Relaxed crystal structures

Hf6Be23 (Fm-3m), relaxed in r2SCAN:
{"group": "Fm-3m", "cell": {"a": 10.78}, "sites": [["Hf", "24e", 0.2944, 0, 0], ["Be", "32f", 0.1277, 0.1277, 0.1277], ["Be", "4a", 0, 0, 0], ["Be", "24d", 0, 0.25, 0.25], ["Be", "32f", 0.3237, 0.3237, 0.3237]]}

Hf6Be15B8 (Fm-3m), relaxed in r2SCAN:
{"group": "Fm-3m", "cell": {"a": 10.589}, "sites": [["Hf", "24e", 0.2411, 0, 0], ["B", "32f", 0.1463, 0.1463, 0.1463], ["Be", "4a", 0, 0, 0], ["Be", "24d", 0, 0.25, 0.25], ["Be", "32f", 0.3293, 0.3293, 0.3293]]}

Hf6RuBe22 (Fm-3m), relaxed in r2SCAN:
{"group": "Fm-3m", "cell": {"a": 10.83}, "sites": [["Hf", "24e", 0.2932, 0, 0], ["Be", "32f", 0.1259, 0.1259, 0.1259], ["Ru", "4a", 0, 0, 0], ["Be", "24d", 0, 0.25, 0.25], ["Be", "32f", 0.3235, 0.3235, 0.3235]]}

Hf6Be22B (Fm-3m), relaxed in r2SCAN:
{"group": "Fm-3m", "cell": {"a": 10.895}, "sites": [["Hf", "24e", 0.2087, 0, 0], ["Be", "32f", 0.3708, 0.3708, 0.3708], ["B", "4a", 0, 0, 0], ["Be", "24d", 0, 0.25, 0.25], ["Be", "32f", 0.1768, 0.1768, 0.1768]]}

Hf6Be16B7 (Fm-3m), relaxed in r2SCAN:
{"group": "Fm-3m", "cell": {"a": 10.397}, "sites": [["Hf", "24e", 0.2995, 0, 0], ["Be", "32f", 0.1175, 0.1175, 0.1175], ["B", "4a", 0, 0, 0], ["B", "24d", 0, 0.25, 0.25], ["Be", "32f", 0.3232, 0.3232, 0.3232]]}

LiHf6Be22 (Fm-3m), relaxed in r2SCAN:
{"group": "Fm-3m", "cell": {"a": 10.838}, "sites": [["Hf", "24e", 0.2944, 0, 0], ["Be", "32f", 0.1295, 0.1295, 0.1295], ["Li", "4a", 0, 0, 0], ["Be", "24d", 0, 0.25, 0.25], ["Be", "32f", 0.3236, 0.3236, 0.3236]]}

Hf6Be22B (Fm-3m), relaxed in r2SCAN:
{"group": "Fm-3m", "cell": {"a": 10.737}, "sites": [["Hf", "24e", 0.2974, 0, 0], ["Be", "32f", 0.125, 0.125, 0.125], ["B", "4a", 0, 0, 0], ["Be", "24d", 0, 0.25, 0.25], ["Be", "32f", 0.3234, 0.3234, 0.3234]]}
